Relaxed structures: C2/m TaTe2(20-1) on P63/mmc Ru(0001)

3 cells of TaTe2(20-1) on 16 of Ru(0001), with [132] along [11-20]; the film is strained by −2.0% and −3.4% in the plane and +2.2% along its normal. The learned potential PET-MAD placed the film on the substrate, for up to three pairs of terminations. DFT then relaxed up to 6 Å on each side of the interface, with the rest of the substrate held and the rest of the film rigid, and the same atoms of each slab alone.

The interface (96 Ru, 18 Ta and 36 Te atoms), relaxed in r2SCAN+rVV10:
150
Lattice="10.7966 0 0 -5.3983 9.3502 0 0 0 38.4" pbc="T T F"
Ru 0.001 1.557 7.264
Ru 2.7 1.557 7.264
Ru 5.399 1.557 7.264
Ru 8.098 1.557 7.264
Ru -1.349 3.895 7.264
Ru 1.35 3.895 7.264
Ru 4.05 3.895 7.264
Ru 6.749 3.895 7.264
Ru -2.698 6.232 7.264
Ru 0.001 6.232 7.264
Ru 2.7 6.232 7.264
Ru 5.399 6.232 7.264
Ru -4.048 8.57 7.264
Ru -1.349 8.57 7.264
Ru 1.35 8.57 7.264
Ru 4.05 8.57 7.264
Ru 1.35 0.779 9.316
Ru 4.049 0.779 9.316
Ru 6.748 0.779 9.316
Ru 9.447 0.779 9.316
Ru 0 3.117 9.316
Ru 2.699 3.117 9.316
Ru 5.398 3.117 9.316
Ru 8.098 3.117 9.316
Ru -1.349 5.455 9.316
Ru 1.35 5.455 9.316
Ru 4.049 5.455 9.316
Ru 6.748 5.455 9.316
Ru -2.699 7.792 9.316
Ru 0 7.792 9.316
Ru 2.699 7.792 9.316
Ru 5.399 7.792 9.316
Ru -0.001 1.557 11.467
Ru 2.698 1.557 11.467
Ru 5.398 1.557 11.467
Ru 8.097 1.557 11.467
Ru -1.35 3.895 11.467
Ru 1.349 3.895 11.467
Ru 4.048 3.895 11.467
Ru 6.747 3.895 11.467
Ru -2.7 6.232 11.467
Ru -0.001 6.232 11.467
Ru 2.698 6.232 11.467
Ru 5.398 6.232 11.467
Ru -4.049 8.57 11.467
Ru -1.35 8.57 11.467
Ru 1.349 8.57 11.467
Ru 4.048 8.57 11.467
Ru 1.35 0.787 13.601
Ru 4.037 0.779 13.601
Ru 6.739 0.784 13.601
Ru 9.436 0.783 13.596
Ru -0.006 3.124 13.603
Ru 2.689 3.112 13.604
Ru 5.394 3.12 13.601
Ru 8.088 3.117 13.604
Ru -1.354 5.46 13.607
Ru 1.335 5.456 13.605
Ru 4.042 5.455 13.598
Ru 6.741 5.454 13.599
Ru -2.699 7.793 13.601
Ru -0.013 7.788 13.603
Ru 2.689 7.794 13.594
Ru 5.39 7.79 13.594
Ru 5.383 1.542 15.729
Ru 0 1.555 15.712
Ru 8.092 1.553 15.734
Ru -1.359 3.895 15.739
Ru 1.363 3.896 15.747
Ru 4.032 3.887 15.719
Ru 6.743 3.891 15.748
Ru -2.704 6.227 15.736
Ru 2.692 6.231 15.726
Ru 5.398 6.224 15.724
Ru -4.044 8.576 15.703
Ru 1.347 8.56 15.725
Ru 4.042 8.565 15.717
Ru 2.712 1.561 15.755
Ru 0.004 6.232 15.756
Ru -1.336 8.579 15.751
Ru -0.02 3.119 17.737
Ru 5.39 3.106 17.745
Ru 4.047 5.446 17.746
Ru -2.706 7.779 17.736
Ru 5.402 7.788 17.732
Ru 1.328 0.77 17.752
Ru 4.066 0.772 17.847
Ru 6.739 0.783 17.756
Ru 9.43 0.789 17.756
Ru 2.697 3.146 17.831
Ru 8.084 3.131 17.796
Ru -1.369 5.439 17.785
Ru 6.757 5.429 17.797
Ru 1.33 5.466 17.792
Ru 0.007 7.768 17.8
Ru 2.701 7.792 17.758
Te -1.028 3.68 20.133
Te 4.422 6.86 20.067
Te 8.089 0.621 20.151
Te 6.223 3.745 20.15
Te -2.864 6.823 20.169
Te 0.8 0.572 20.304
Te 0.743 6.825 20.469
Te 4.331 0.591 20.617
Te 2.56 3.656 20.566
Ta 7.963 2.781 22.131
Ta -1.389 5.579 22.075
Ta 0.402 2.509 22.156
Ta 4.743 2.918 22.221
Ta 6.18 5.807 22.158
Ta 2.997 5.994 22.158
Ta -3.148 8.639 22.189
Ta 4.446 8.767 22.175
Ta 1.205 9.117 22.183
Te 0.852 4.808 23.618
Te -0.907 7.863 23.641
Te 2.625 1.649 23.671
Te 9.676 1.56 24.083
Te 6.243 1.665 24.132
Te 7.933 4.733 24.128
Te 2.636 7.859 24.144
Te 4.426 4.794 24.172
Te 6.131 7.801 24.199
Te 4.175 0.466 27.133
Te 2.376 3.583 27.133
Te 0.576 6.699 27.133
Te 0.701 0.536 27.187
Te -1.099 3.653 27.187
Te -2.898 6.77 27.187
Te 7.8 0.485 27.672
Te 6.001 3.601 27.672
Te 4.201 6.718 27.672
Ta 3.822 2.341 29.092
Ta 2.023 5.458 29.092
Ta 0.223 8.575 29.092
Ta 0.61 2.563 29.157
Ta 8.204 2.792 29.226
Ta -1.189 5.68 29.157
Ta 6.404 5.909 29.226
Ta -2.989 8.796 29.157
Ta 4.605 9.026 29.226
Te 6.016 1.531 30.682
Te 4.217 4.648 30.682
Te 2.417 7.765 30.682
Te 2.341 1.485 31.133
Te 0.542 4.602 31.133
Te -1.258 7.718 31.133
Te 9.636 1.544 31.187
Te 7.836 4.66 31.187
Te 6.037 7.777 31.187

The strained slab of C2/m TaTe2(20-1) alone (18 Ta and 36 Te atoms), relaxed in r2SCAN+rVV10:
54
Lattice="10.7966 0 0 -5.3983 9.3502 0 0 0 24" pbc="T T F"
Te 0.897 0.702 6.433
Te 8.15 0.731 6.395
Te -0.871 3.772 6.42
Te 6.402 3.751 6.394
Te -2.663 6.828 6.439
Te 4.68 6.98 6.618
Te 4.539 0.646 6.879
Te 2.762 3.785 6.922
Te 0.964 6.89 6.927
Ta 0.569 2.578 8.432
Ta 8.152 2.74 8.447
Ta -1.182 5.607 8.431
Ta 6.49 5.593 8.441
Ta -3.017 8.767 8.354
Ta 4.402 9.233 8.441
Ta 4.944 2.916 8.498
Ta 3.119 6.069 8.55
Ta 1.307 9.225 8.501
Te -0.85 7.957 9.95
Te 2.757 1.701 9.957
Te 0.976 4.845 10.014
Te 6.207 7.848 10.252
Te -0.913 1.714 10.476
Te 6.388 1.719 10.493
Te -2.675 4.752 10.473
Te 4.61 4.8 10.468
Te 2.784 8 10.468
Te 4.284 0.509 13.426
Te 2.485 3.626 13.426
Te 0.685 6.743 13.426
Te 0.81 0.58 13.481
Te -0.99 3.696 13.481
Te -2.789 6.813 13.481
Te 7.909 0.528 13.965
Te 6.11 3.645 13.965
Te 4.31 6.761 13.965
Ta 3.931 2.385 15.385
Ta 2.132 5.501 15.385
Ta 0.332 8.618 15.385
Ta 0.719 2.607 15.45
Ta 8.313 2.836 15.519
Ta -1.08 5.723 15.45
Ta 6.513 5.952 15.519
Ta -2.88 8.84 15.45
Ta 4.714 9.069 15.519
Te 6.125 1.575 16.975
Te 4.326 4.691 16.975
Te 2.526 7.808 16.975
Te 2.45 1.528 17.426
Te 0.651 4.645 17.426
Te -1.149 7.762 17.426
Te 9.745 1.587 17.48
Te 7.945 4.704 17.48
Te 6.146 7.82 17.48
